Relaxed crystal structures

AlCl3 (Cmcm), relaxed in r2SCAN:
{"group": "Cmcm", "cell": {"a": 8.753, "b": 14.8, "c": 8.854}, "sites": [["Al", "4a", 0, 0, 0], ["Al", "8d", 0.25, 0.25, 0], ["Cl", "4c", 0, 0.0541, 0.25], ["Cl", "8f", 0, 0.2874, 0.0646], ["Cl", "8g", 0.1978, 0.7046, 0.25], ["Cl", "16h", 0.195, 0.1006, 0.5606]]}

GaF3 (C2/m), relaxed in r2SCAN:
{"group": "C2/m", "cell": {"a": 5.103, "b": 8.833, "c": 4.903, "beta": 109.93}, "sites": [["Ga", "4g", 0, 0.1664, 0], ["F", "4i", 0.1975, 0, 0.2227], ["F", "8j", 0.2405, 0.1871, 0.7784]]}

TlF3 (Immm), relaxed in r2SCAN:
{"group": "Immm", "cell": {"a": 4.032, "b": 5.407, "c": 10.658}, "sites": [["Tl", "4i", 0, 0, 0.165], ["F", "4g", 0, 0.2374, 0], ["F", "8l", 0, 0.2657, 0.3231]]}

AlF3 (C2/m), relaxed in r2SCAN:
{"group": "C2/m", "cell": {"a": 4.862, "b": 8.418, "c": 4.884, "beta": 109.17}, "sites": [["Al", "4g", 0, 0.1665, 0], ["F", "4i", 0.1947, 0, 0.2123], ["F", "8j", 0.2428, 0.1874, 0.7882]]}

InCl3 (Cmcm), relaxed in r2SCAN:
{"group": "Cmcm", "cell": {"a": 9.465, "b": 15.906, "c": 9.466}, "sites": [["In", "4a", 0, 0, 0], ["In", "8d", 0.25, 0.25, 0], ["Cl", "4c", 0, 0.0606, 0.25], ["Cl", "8f", 0, 0.2877, 0.0707], ["Cl", "8g", 0.1932, 0.7005, 0.25], ["Cl", "16h", 0.1974, 0.0993, 0.5672]]}

InF3 (C2/m), relaxed in r2SCAN:
{"group": "C2/m", "cell": {"a": 5.786, "b": 9.947, "c": 4.672, "beta": 113.86}, "sites": [["In", "4g", 0, 0.1664, 0], ["F", "4i", 0.2027, 0, 0.2511], ["F", "8j", 0.2328, 0.1867, 0.7545]]}

YF3 (Immm), relaxed in r2SCAN:
{"group": "Immm", "cell": {"a": 3.913, "b": 5.5, "c": 11.081}, "sites": [["Y", "4i", 0, 0, 0.1619], ["F", "4g", 0, 0.2252, 0], ["F", "8l", 0, 0.2741, 0.32]]}

AlCl3 (C2/m), relaxed in r2SCAN:
{"group": "C2/m", "cell": {"a": 5.963, "b": 10.325, "c": 6.371, "beta": 107.59}, "sites": [["Al", "4g", 0, 0.1666, 0], ["Cl", "4i", 0.2101, 0, 0.219], ["Cl", "8j", 0.2497, 0.1799, 0.7819]]}
